Relaxed surfaces of Sc2WOs3 (P63/mmc)

Miller indices refer to the conventional cell with roughly a = 5.2 Å, c = 8.3 Å. A slab's termination, or an adsorbate's site, needn't be the most stable one. Unless it was free, the lattice is the bulk crystal's, which may come from another functional.

A (0001) slab (24 Os, 16 Sc and 8 W atoms), relaxed in LDA:
48
Lattice="5.2724 0 0 0 9.1321 0 0 0 31.2097" pbc="T T F"
W 0 0.023 7.654
Sc 2.636 1.562 8.148
Sc 0 5.973 8.204
Os 0 1.663 9.379
Os 1.39 8.299 9.39
Os 3.882 8.299 9.39
Os 1.331 3.806 9.499
Os 3.941 3.806 9.499
Os 2.636 6.072 9.504
Sc 2.636 1.517 11.034
Sc 0 6.084 11.041
W 0 9.127 11.462
W 2.636 4.572 11.627
Sc 0 3.049 12.076
Sc 2.636 7.601 12.054
Os 1.368 0.792 13.519
Os 3.904 0.792 13.519
Os 0 7.559 13.526
Os 2.636 2.971 13.596
Os 1.254 5.361 13.601
Os 4.018 5.361 13.601
Sc 2.636 7.615 15.049
Sc 0 3.041 15.082
W 2.636 4.567 15.625
W 0 9.131 15.585
Sc 2.636 1.525 16.128
Sc 0 6.084 16.161
Os 0 1.595 17.614
Os 1.382 8.337 17.609
Os 3.89 8.337 17.609
Os 1.268 3.774 17.691
Os 4.004 3.774 17.691
Os 2.636 6.14 17.684
Sc 2.636 1.517 19.134
Sc 0 6.097 19.156
W 0 9.126 19.583
W 2.636 4.571 19.748
Sc 0 3.049 20.176
Sc 2.636 7.614 20.169
Os 1.305 0.76 21.711
Os 3.967 0.76 21.711
Os 0 7.626 21.706
Os 2.636 2.903 21.831
Os 1.246 5.399 21.819
Os 4.026 5.399 21.819
Sc 2.636 7.726 23.006
Sc 0 3.004 23.061
W 2.636 4.543 23.556

A (0001) slab (12 Os, 8 Sc and 4 W atoms), relaxed in LDA with the first 10 atoms held:
24
Lattice="5.2724 0 0 -2.6362 4.5661 0 0 0 30.6775" pbc="T T F"
Sc 0 3.044 12.06
Os 1.375 0.794 13.566
Os 3.898 0.794 13.566
Os 2.636 2.978 13.566
Sc 0 3.044 15.073
W 0 0 15.605
Sc 2.636 1.522 16.137
Os 0 1.588 17.644
Os -1.261 3.772 17.644
Os 1.261 3.772 17.644
W 0 0 7.654
Sc 2.636 1.522 8.119
Os 0 1.598 9.439
Os -1.252 3.767 9.439
Os 1.252 3.767 9.439
Sc 2.636 1.522 11.026
W 0 0 11.513
Sc 2.636 1.522 19.158
W 0 0 19.637
Sc 0 3.044 20.16
Os 1.341 0.774 21.73
Os 3.931 0.774 21.73
Os 2.636 3.017 21.73
Sc 0 3.044 22.969

A (10-10) slab (18 Os, 12 Sc and 6 W atoms), relaxed in LDA:
36
Lattice="5.2724 0 0 0 8.1549 0 0 0 27.2073" pbc="T T F"
Os 2.636 6.116 7.519
Sc 0 4.554 7.617
Sc 0 7.678 7.617
Os 1.214 2.039 8.355
Os 4.058 2.039 8.355
W 2.636 0.006 8.961
W 2.636 4.071 8.961
Os 1.257 6.116 9.803
Os 4.016 6.116 9.803
Sc 0 0.544 10.591
Os 2.636 2.039 10.649
Sc 0 3.534 10.591
Os 0 6.116 12.002
Sc 2.636 4.618 12.064
Sc 2.636 7.615 12.064
Os 1.368 2.039 12.82
Os 3.905 2.039 12.82
W 0 0 13.604
W 0 4.077 13.604
Os 1.368 6.116 14.387
Os 3.905 6.116 14.387
Sc 2.636 0.54 15.144
Sc 2.636 3.537 15.144
Os 0 2.039 15.206
Sc 0 4.621 16.617
Os 2.636 6.116 16.558
Sc 0 7.611 16.617
Os 1.257 2.039 17.404
Os 4.016 2.039 17.404
W 2.636 4.083 18.246
W 2.636 8.149 18.246
Os 1.214 6.116 18.852
Os 4.058 6.116 18.852
Sc 0 0.477 19.591
Sc 0 3.6 19.591
Os 2.636 2.039 19.688

A (10-12) slab (24 Os, 16 Sc and 8 W atoms), relaxed in LDA:
48
Lattice="5.2724 0 0 0 12.2432 0 0 0 26.8454" pbc="T T F"
Sc 0 2.55 7.657
Os 1.375 0.131 7.991
Os 3.898 0.131 7.991
Sc 2.636 9.727 8.341
Os 0 5.792 8.602
W 0 8.195 8.915
W 2.636 2.032 9.015
Os 0 10.728 9.214
Sc 2.636 6.501 9.418
Os 1.249 3.964 9.827
Os 4.023 3.964 9.827
Sc 0 1.224 10.365
Sc 2.636 11.644 10.567
Os 1.366 8.904 10.859
Os 3.906 8.904 10.859
Sc 0 6.258 11.256
Os 2.636 2.223 11.502
W 2.636 4.744 11.891
W 0 10.815 11.903
Os 2.636 7.313 12.342
Sc 0 3.269 12.527
Os 1.365 0.543 12.913
Os 3.908 0.543 12.913
Sc 2.636 10.075 13.319
Sc 0 8.246 13.527
Os 1.272 5.534 13.932
Os 4.001 5.534 13.932
Sc 2.636 2.809 14.318
Os 0 11.008 14.504
W 2.636 7.506 14.943
W 0 1.334 14.954
Os 0 3.855 15.343
Sc 2.636 12.063 15.59
Os 1.27 9.417 15.986
Os 4.002 9.417 15.986
Sc 0 6.677 16.279
Sc 2.636 4.854 16.48
Os 1.387 2.114 17.018
Os 3.885 2.114 17.018
Sc 0 11.82 17.428
Os 2.636 7.593 17.631
W 0 4.046 17.83
W 2.636 10.126 17.931
Os 2.636 0.286 18.244
Sc 0 8.594 18.505
Os 1.262 5.947 18.854
Os 4.011 5.947 18.854
Sc 2.636 3.528 19.189

A (10-11) slab (36 Os, 24 Sc and 12 W atoms), relaxed in LDA:
72
Lattice="9.7108 0 0 -2.8626 10.1488 0 0 0 26.8521" pbc="T T F"
W 3.57 1.006 7.542
Os 1.361 0.385 8.106
Sc 6.312 4.552 8.117
Sc 4.819 9.539 8.105
Os -0.187 5.433 8.184
Sc 1.516 3.142 8.589
Sc 0.088 8.263 8.593
Os 5.135 0.019 9.095
Os 4.397 2.685 9.078
Os 3.688 5.182 9.144
Os 2.979 7.628 9.164
W 6.792 1.921 9.52
W 5.394 7.001 9.548
Os 9.235 1.157 9.722
Os 8.559 3.792 9.676
Os 7.854 6.309 9.673
Os 7.066 8.92 9.709
Sc 2.501 0.712 10.377
Sc 1.044 5.768 10.385
Os 3.037 3.609 11.013
Os 1.612 8.664 11.013
Sc 5.876 4.408 11.089
Sc 4.432 9.459 11.102
W 0.553 2.885 11.434
W -0.89 7.973 11.435
Os 7.795 2.202 11.819
Os 6.381 7.28 11.847
Sc 4.982 1.41 11.875
Sc 3.521 6.469 11.87
Sc 0.126 0.038 12.498
Sc -1.308 5.105 12.475
Os 2.276 1.955 13.107
Os 1.522 4.58 13.101
Os 0.826 7.04 13.102
Os 0.101 9.665 13.108
W 3.984 3.862 13.42
W 2.556 8.939 13.433
Os 7.126 0.697 13.745
Os 6.439 3.136 13.744
Os 5.714 5.761 13.75
Os 5.018 8.221 13.751
Sc -0.434 2.614 14.354
Sc -1.863 7.696 14.377
Os 1.608 0.45 15.033
Sc 4.42 1.243 14.978
Os 0.159 5.521 15.005
Sc 3.019 6.332 14.982
W 7.43 4.828 15.417
W 5.987 9.916 15.418
Sc 2.108 3.342 15.75
Os 4.928 4.137 15.839
Sc 0.663 8.393 15.763
Os 3.503 9.192 15.839
Sc 6.902 1.94 16.475
Sc 5.496 7.033 16.467
Os 0.167 1.495 17.13
Os -0.526 3.881 17.143
Os -1.314 6.492 17.18
Os -2.02 9.009 17.176
W 2.611 0.731 17.332
W 1.146 5.8 17.304
Os 3.56 5.173 17.688
Os 2.852 7.619 17.708
Os 4.267 2.633 17.757
Os 2.143 10.116 17.774
Sc 6.451 4.538 18.26
Sc 5.024 9.658 18.264
Os 8.042 2.267 18.746
Sc 1.721 3.262 18.748
Os 6.727 7.368 18.668
Sc 0.228 8.249 18.735
W 5.832 1.646 19.31

A (11-22) slab (30 Os, 20 Sc and 10 W atoms), relaxed in LDA:
60
Lattice="9.1321 0 0 0 9.7108 0 0 0 25.969" pbc="T T F"
Os 1.436 5.183 7.69
Sc 7.568 1.429 8.379
Sc 6.118 6.227 8.361
W 4.513 2.104 8.626
Os 3.547 4.478 8.589
W 0.052 7.027 8.624
Os 8.434 4.524 8.727
Os 1.028 9.402 8.656
Os 5.152 9.442 8.768
Sc 1.495 2.442 8.93
Sc 3.01 7.31 8.904
Os 6.154 3.696 9.542
Os 7.495 8.596 9.6
Sc 3.017 0.099 10.537
Sc 1.528 4.982 10.519
W 9.122 0.529 10.746
Os 8.345 3.008 10.703
Os 5.351 7.861 10.669
Os 3.788 2.901 10.833
W 4.584 5.366 10.752
Os 0.734 7.779 10.867
Sc 6.03 1.027 11.048
Sc 7.631 5.897 11.057
Os 1.575 2.266 11.917
Os 2.994 7.103 11.899
Sc 6.086 3.538 12.67
Sc 7.605 8.395 12.677
Os 8.306 1.532 13.003
Os 3.752 1.583 12.992
W 0 3.986 12.985
Os 0.826 6.439 12.966
Os 5.38 6.388 12.977
W 4.566 8.841 12.985
Sc 3.046 4.434 13.299
Sc 1.528 9.287 13.292
Os 6.138 0.868 14.07
Os 7.557 5.705 14.052
Sc 1.501 2.074 14.912
Sc 3.102 6.945 14.921
Os 8.398 0.192 15.102
Os 5.344 5.07 15.136
W 4.548 2.605 15.217
W 0.011 7.442 15.223
Os 3.781 0.11 15.3
Os 0.787 4.963 15.266
Sc 7.605 2.989 15.45
Sc 6.115 7.872 15.432
Os 2.978 4.275 16.427
Os 1.638 9.086 16.369
Sc 7.637 5.529 17.039
Sc 6.122 0.661 17.066
Os 0.698 3.448 17.242
Os 3.98 8.24 17.201
W 9.08 0.944 17.345
W 4.619 5.867 17.343
Os 8.104 8.28 17.313
Os 5.585 3.493 17.38
Sc 3.014 1.745 17.608
Sc 1.564 6.542 17.59
Os 7.696 2.788 18.279

A (20-23) slab (36 Os, 24 Sc and 12 W atoms), relaxed in LDA with the first 30 atoms held:
72
Lattice="5.2724 0 0 2.6362 21.299 0 0 0 25.8522" pbc="T T F"
Sc 5.272 7.817 10.757
Sc 2.636 0.943 10.946
Os 3.898 14.561 11.409
Os 6.647 14.561 11.409
Os 2.636 3.848 11.485
W 2.636 6.43 11.58
Os 2.636 9.012 11.676
Os 4.011 19.599 11.751
Os 6.534 19.599 11.751
Sc 2.636 11.918 12.214
Sc 5.272 5.044 12.403
W 5.272 0.371 12.454
Sc 2.636 16.998 12.505
Sc 5.272 10.124 12.695
Os 1.375 2.443 13.158
Os 3.898 2.443 13.158
Os 5.272 13.029 13.233
W 5.272 15.611 13.328
Os 5.272 18.194 13.424
Os 1.261 7.481 13.499
Os 4.011 7.481 13.499
Sc 5.272 21.099 13.962
W 2.636 9.553 14.202
Sc 2.636 14.225 14.152
Sc 2.636 4.88 14.253
Sc 2.636 19.305 14.443
Os 4.011 11.624 14.906
Os 6.534 11.624 14.906
Os 5.272 0.912 14.981
W 5.272 3.494 15.077
Sc 5.273 3.625 7.657
W 5.272 9.559 8.19
Os 5.273 7.166 8.256
Os 5.273 12.223 8.306
Os 1.378 1.276 8.401
Os 3.895 1.276 8.401
Sc 5.273 14.811 8.837
Sc 2.636 7.851 8.889
W 2.636 3.361 9.033
Sc 2.636 12.786 9.107
Sc 5.272 19.934 9.129
Os 1.224 5.341 9.63
Os 4.049 5.34 9.63
Os 2.636 16.033 9.772
Os 2.636 21.097 9.83
W 2.636 18.515 9.949
Os 1.358 10.366 10.035
Os 3.914 10.366 10.035
Sc 5.273 2.715 10.524
W 5.273 12.475 10.697
Sc 5.272 17.098 10.755
Os 5.273 6.053 15.187
Os 3.895 16.732 15.305
Os 6.649 16.733 15.305
Sc 5.272 8.908 15.695
Sc 2.636 2.099 15.826
W 5.273 18.772 15.892
Sc 5.273 14.212 15.985
Sc 2.637 7.102 16.256
Os 3.997 20.837 16.617
Os 6.547 20.837 16.617
W 2.637 12.617 16.745
Os 2.637 15.037 16.68
Os 2.635 10.127 16.806
Os 1.431 4.414 16.943
Os 3.841 4.415 16.943
Sc 2.636 18.443 17.281
Sc 5.272 11.159 17.53
Sc 5.272 1.978 17.598
W 5.273 6.424 17.62
Os 1.299 8.542 18.153
Os 3.978 8.544 18.152

A (10-13) slab (30 Os, 20 Sc and 10 W atoms), relaxed in LDA with the first 18 atoms held:
60
Lattice="5.2724 0 0 2.6362 15.9418 0 0 0 26.3504" pbc="T T F"
Os 3.898 13.743 11.131
Os 6.647 13.743 11.131
Sc 2.636 0.506 11.275
Os 5.272 4.493 11.893
W 2.636 8.095 12.121
Os 5.272 11.697 12.35
Sc 2.636 15.684 12.968
Os 1.375 2.447 13.111
Os 3.898 2.447 13.111
Sc 2.636 5.207 13.221
W 5.272 14.104 13.289
Sc 5.272 7.059 13.357
Os 4.011 9.82 13.467
Os 6.534 9.82 13.467
Sc 2.636 12.524 13.611
Os 2.636 0.569 14.229
W 5.272 4.172 14.457
Os 2.636 7.774 14.685
W 5.273 0.196 7.597
Os 2.637 3.768 7.935
Sc 5.272 7.674 8.426
Os 3.953 10.35 8.529
Os 6.592 10.35 8.529
Sc 2.636 12.946 8.649
W 2.636 6.044 8.707
Os 1.407 1.711 8.796
Os 3.865 1.712 8.796
Sc 5.272 14.986 8.786
Sc 5.273 4.277 8.881
Os 2.636 8.459 9.492
W 5.272 12.002 9.824
Os 2.636 15.591 9.938
Sc 2.636 3.698 10.639
Os 1.268 6.362 10.753
Os 4.005 6.362 10.753
Sc 5.272 9.133 10.922
W 5.272 2.074 10.966
Sc 2.636 10.967 11.031
Sc 5.272 11.752 15.288
Sc 5.272 1.324 15.524
Os 3.88 14.456 15.495
Os 6.665 14.456 15.495
W 2.636 10.174 15.569
Sc 2.636 3.135 15.657
Os 1.368 5.898 15.825
Os 3.904 5.898 15.825
Sc 5.272 8.594 15.929
W 2.636 0.242 16.744
Os 2.637 12.611 16.787
Os 5.272 3.822 17.111
Os 4.026 10.682 17.645
Os 6.519 10.682 17.645
Sc 2.636 8.05 17.674
Sc 5.273 13.285 17.778
W 5.272 6.28 17.862
Os 1.363 1.972 18.033
Os 3.91 1.972 18.033
Sc 2.636 15.42 17.958
Sc 2.636 4.653 18.149
Os 5.272 8.59 18.536

A (11-23) slab (36 Os, 24 Sc and 12 W atoms), relaxed in LDA with the first 29 atoms held:
72
Lattice="9.1321 0 0 4.5661 11.3599 0 0 0 26.2138" pbc="T T F"
Sc 7.61 4.401 11.132
Os 1.588 0.72 11.235
Os 5.36 6.439 11.194
Os 9.926 6.36 11.276
Sc 12.176 8.399 11.337
W 9.132 8.781 11.708
Sc 6.088 9.163 12.078
Os 8.338 11.202 12.14
Os 2.978 5.482 12.181
Os 12.904 11.123 12.222
Sc 6.088 1.801 12.284
W 9.132 2.183 12.654
Sc 3.044 2.566 13.025
Os 9.926 4.604 13.087
Os 10.72 10.245 13.127
Os 5.36 4.525 13.168
Sc 7.61 6.564 13.23
W 4.566 6.946 13.6
Sc 10.654 7.328 13.971
Os 3.772 9.366 14.033
Os 7.545 3.647 14.074
Os 8.338 9.287 14.114
Sc 6.088 11.326 14.176
W 4.566 0.348 14.547
Sc 7.61 0.73 14.917
Os 5.36 2.769 14.979
Os 6.154 8.409 15.02
Os 9.926 2.69 15.06
Sc 3.044 4.728 15.122
Os 10.543 4.273 7.627
Sc 7.527 0.737 7.725
Os 10.184 10.404 7.755
W 4.555 1.233 8.01
Sc 1.551 1.53 8.508
Os 3.543 3.554 8.463
Os 12.283 9.13 8.47
Os 8.42 3.523 8.566
Sc 6.106 5.391 8.551
W 9.215 5.984 8.946
Os 6.145 2.699 9.188
Sc 3.028 6.233 9.244
Os 10.121 8.296 9.335
Os 5.269 8.2 9.401
Sc 7.703 10.062 9.381
W 4.567 10.641 9.864
Os 8.363 1.679 10.23
Os 7.52 7.387 10.175
Sc 10.662 11.055 10.203
Os 3.85 1.538 10.341
Sc 1.542 3.678 10.461
W 4.595 4.001 10.763
W 9.14 5.126 15.508
Sc 6.096 5.471 15.794
Os 8.422 7.602 15.897
Os 2.967 1.805 16.046
Os 3.768 7.448 16.017
Sc 10.655 9.444 16.04
W 4.575 9.842 16.395
Os 5.57 0.849 16.929
Os 0.678 0.926 16.851
Sc 7.706 10.458 16.895
Sc 7.612 2.905 16.975
Os 10.736 6.439 16.993
W 4.604 3.149 17.298
Os 3.947 5.523 17.62
Sc 1.538 3.723 17.686
Os 8.059 5.569 17.737
Sc 6.113 7.571 17.746
Os 12.261 11.346 17.781
W 9.124 7.851 18.228
Sc 12.076 8.392 18.503
Os 10.131 10.044 18.486

A (11-20) slab (24 Os, 16 Sc and 8 W atoms), relaxed in LDA:
48
Lattice="8.1549 0 0 0 9.1321 0 0 0 25.5584" pbc="T T F"
Os 2.039 3.612 7.675
Os 6.116 5.52 7.675
W 0 4.566 8.748
W 4.077 4.566 8.748
Sc 0.526 1.622 8.922
Sc 3.551 1.622 8.922
Sc 4.604 7.51 8.922
Sc 7.629 7.51 8.922
Os 6.116 2.998 9.067
Os 2.039 6.134 9.067
Os 6.116 0.754 9.933
Os 2.039 8.378 9.933
Os 2.039 3.756 10.286
Os 6.116 5.376 10.286
W 0 0 11.402
W 4.077 0 11.402
Os 2.039 1.564 11.484
Sc 4.606 3.085 11.482
Sc 7.626 3.085 11.482
Sc 0.529 6.047 11.482
Sc 3.549 6.047 11.482
Os 6.116 7.568 11.484
Os 6.116 0.823 12.732
Os 2.039 8.309 12.732
Os 2.039 3.743 12.826
Os 6.116 5.39 12.826
Sc 0.529 1.481 14.077
Sc 3.549 1.481 14.077
Os 6.116 3.002 14.074
Os 2.039 6.13 14.074
Sc 4.606 7.651 14.077
Sc 7.626 7.651 14.077
W 0 4.566 14.156
W 4.077 4.566 14.156
Os 6.116 0.81 15.272
Os 2.039 8.322 15.272
Os 2.039 3.812 15.625
Os 6.116 5.32 15.625
Os 2.039 1.568 16.492
Os 6.116 7.564 16.492
Sc 4.604 2.944 16.637
Sc 7.629 2.944 16.637
Sc 0.526 6.188 16.637
Sc 3.551 6.188 16.637
W 0 0 16.81
W 4.077 0 16.81
Os 6.116 0.954 17.884
Os 2.039 8.179 17.884

A (20-21) slab (30 Os, 20 Sc and 10 W atoms), relaxed in LDA with the first 23 atoms held:
60
Lattice="5.2724 0 0 2.6362 16.9368 0 0 0 25.5261" pbc="T T F"
W 2.636 10.548 10.971
Sc 5.272 6.724 11.481
Sc 2.636 2.387 11.847
Os 2.636 8.157 11.95
Os 4.011 16.652 11.855
Os 6.534 16.652 11.855
W 2.636 14.475 12.07
Os 5.272 3.856 12.19
Sc 5.272 9.626 12.293
Os 4.011 12.298 12.285
Os 6.534 12.298 12.285
Sc 2.636 5.289 12.659
W 5.272 1.465 13.169
Sc 5.272 14.577 13.679
Sc 2.636 10.24 14.045
Os 1.375 7.568 14.054
Os 3.898 7.568 14.054
Os 2.636 16.01 14.148
W 5.272 5.391 14.268
Os 5.272 11.709 14.388
Sc 2.636 0.542 14.491
Os 1.375 3.214 14.483
Os 3.898 3.214 14.483
Sc 5.273 3.545 7.518
Os 1.198 0.949 7.577
Os 4.074 0.949 7.577
W 5.273 15.735 7.724
Os 5.273 9.74 7.81
Os 2.635 5.053 7.871
Sc 2.636 10.907 7.987
Os 3.938 13.615 7.956
Os 6.607 13.615 7.955
Sc 5.273 6.615 8.328
W 2.636 2.681 8.697
Sc 2.636 15.808 9.208
Os 3.967 8.813 9.602
Os 6.579 8.813 9.602
Sc 5.272 11.553 9.636
Os 2.636 0.25 9.755
W 2.636 6.635 9.809
Os 1.241 4.448 10.047
Os 4.031 4.447 10.047
Os 2.636 12.933 9.989
Sc 5.272 1.753 10.114
Sc 5.273 14.372 10.467
Sc 2.636 13.13 14.777
W 5.273 9.285 15.448
Sc 2.636 5.496 15.774
Sc 5.272 1.101 16.174
Os 5.272 6.804 16.31
Os 3.928 15.419 16.271
Os 6.617 15.42 16.271
W 5.272 13.25 16.406
Os 2.636 2.404 16.544
Sc 2.637 8.483 16.634
Os 3.851 11.115 16.6
Os 6.694 11.115 16.6
Sc 5.272 4.081 16.913
W 2.636 0.161 17.435
Sc 2.636 13.415 17.804

A (10-13) slab (60 Os, 40 Sc and 20 W atoms), relaxed in LDA:
120
Lattice="10.5448 0 0 2.6362 15.9418 0 0 0 26.5786" pbc="T T F"
W 10.543 0.247 7.579
Os 2.704 3.706 7.957
Os 7.871 3.725 7.972
Sc 5.271 7.642 8.418
Sc 10.548 7.634 8.418
Os 11.831 10.314 8.549
Os 3.982 10.318 8.553
Os 6.564 10.321 8.556
Os 9.259 10.316 8.551
Sc 7.907 12.826 8.643
Sc 2.636 12.888 8.635
W 2.632 5.988 8.696
W 7.916 6.009 8.707
Os 1.457 1.673 8.807
Os 9.081 1.673 8.809
Sc 5.268 14.966 8.815
Sc 10.545 14.958 8.819
Os 3.933 1.635 8.93
Os 6.619 1.621 8.943
Sc 5.283 4.246 8.91
Sc 10.542 4.229 8.854
Os 2.634 8.448 9.459
Os 7.911 8.453 9.479
W 5.273 12.013 9.844
W 10.543 12.013 9.844
Os 7.902 15.62 9.836
Os 2.633 15.591 9.919
Sc 2.655 3.676 10.64
Sc 7.892 3.686 10.645
Os 1.274 6.344 10.727
Os 4.009 6.363 10.731
Os 6.54 6.377 10.748
Os 9.271 6.36 10.746
Sc 5.27 9.126 10.924
Sc 10.548 9.122 10.924
W 5.273 2.117 11.048
W 10.545 2.056 10.956
Sc 2.635 10.95 11.046
Sc 7.91 10.941 11.071
Os 3.888 13.732 11.121
Os 11.928 13.73 11.121
Os 6.656 13.764 11.081
Os 9.16 13.762 11.08
Sc 2.639 0.522 11.302
Sc 7.904 0.523 11.303
Os 5.271 4.519 11.907
Os 10.547 4.502 11.861
W 2.635 8.056 12.106
W 7.91 8.058 12.123
Os 5.302 11.715 12.381
Os 10.515 11.716 12.379
Sc 2.634 15.667 12.952
Sc 7.909 15.686 12.956
Os 1.361 2.455 13.101
Os 3.893 2.457 13.148
Os 6.659 2.464 13.146
Os 9.179 2.461 13.1
Sc 2.641 5.203 13.222
Sc 7.904 5.22 13.232
Sc 10.549 7.047 13.346
W 5.272 14.104 13.289
W 10.545 14.104 13.289
Sc 5.267 7.063 13.356
Os 4.016 9.809 13.43
Os 11.794 9.803 13.432
Os 6.548 9.811 13.478
Os 9.275 9.805 13.478
Sc 2.635 12.522 13.623
Sc 7.911 12.542 13.627
Os 2.606 0.551 14.198
Os 7.939 0.55 14.199
W 5.274 4.211 14.473
W 10.544 4.209 14.456
Os 2.638 7.747 14.672
Os 7.907 7.765 14.717
Sc 5.27 11.745 15.276
Sc 10.549 11.744 15.276
Sc 5.274 1.316 15.532
Sc 10.544 1.325 15.507
W 2.636 10.149 15.531
Os 3.889 14.445 15.498
Os 11.93 14.447 15.499
Os 6.656 14.477 15.458
Os 9.162 14.479 15.458
W 7.908 10.211 15.623
Sc 2.639 3.14 15.655
Sc 7.906 3.144 15.655
Os 1.369 5.889 15.831
Os 3.9 5.904 15.848
Os 9.182 5.907 15.833
Os 6.634 5.922 15.852
Sc 5.254 8.591 15.939
Sc 10.561 8.581 15.934
W 2.636 0.254 16.734
W 7.911 0.254 16.735
Os 2.643 12.589 16.742
Os 7.912 12.617 16.659
Os 5.275 3.818 17.119
Os 10.543 3.814 17.1
Os 3.975 10.632 17.649
Os 11.835 10.646 17.636
Sc 2.626 8.02 17.669
Sc 7.911 8.038 17.725
Os 6.452 10.594 17.771
Os 9.373 10.594 17.769
Sc 5.276 13.242 17.763
Sc 10.544 13.25 17.76
W 5.276 6.278 17.882
W 10.537 6.258 17.871
Sc 7.909 15.321 17.943
Sc 2.638 15.383 17.936
Os 1.345 1.945 18.023
Os 3.927 1.949 18.026
Os 6.623 1.953 18.03
Os 9.195 1.951 18.027
Sc 2.638 4.624 18.161
Sc 7.906 4.632 18.16
Os 10.582 8.541 18.607
Os 5.205 8.561 18.622
W 7.91 12.019 19
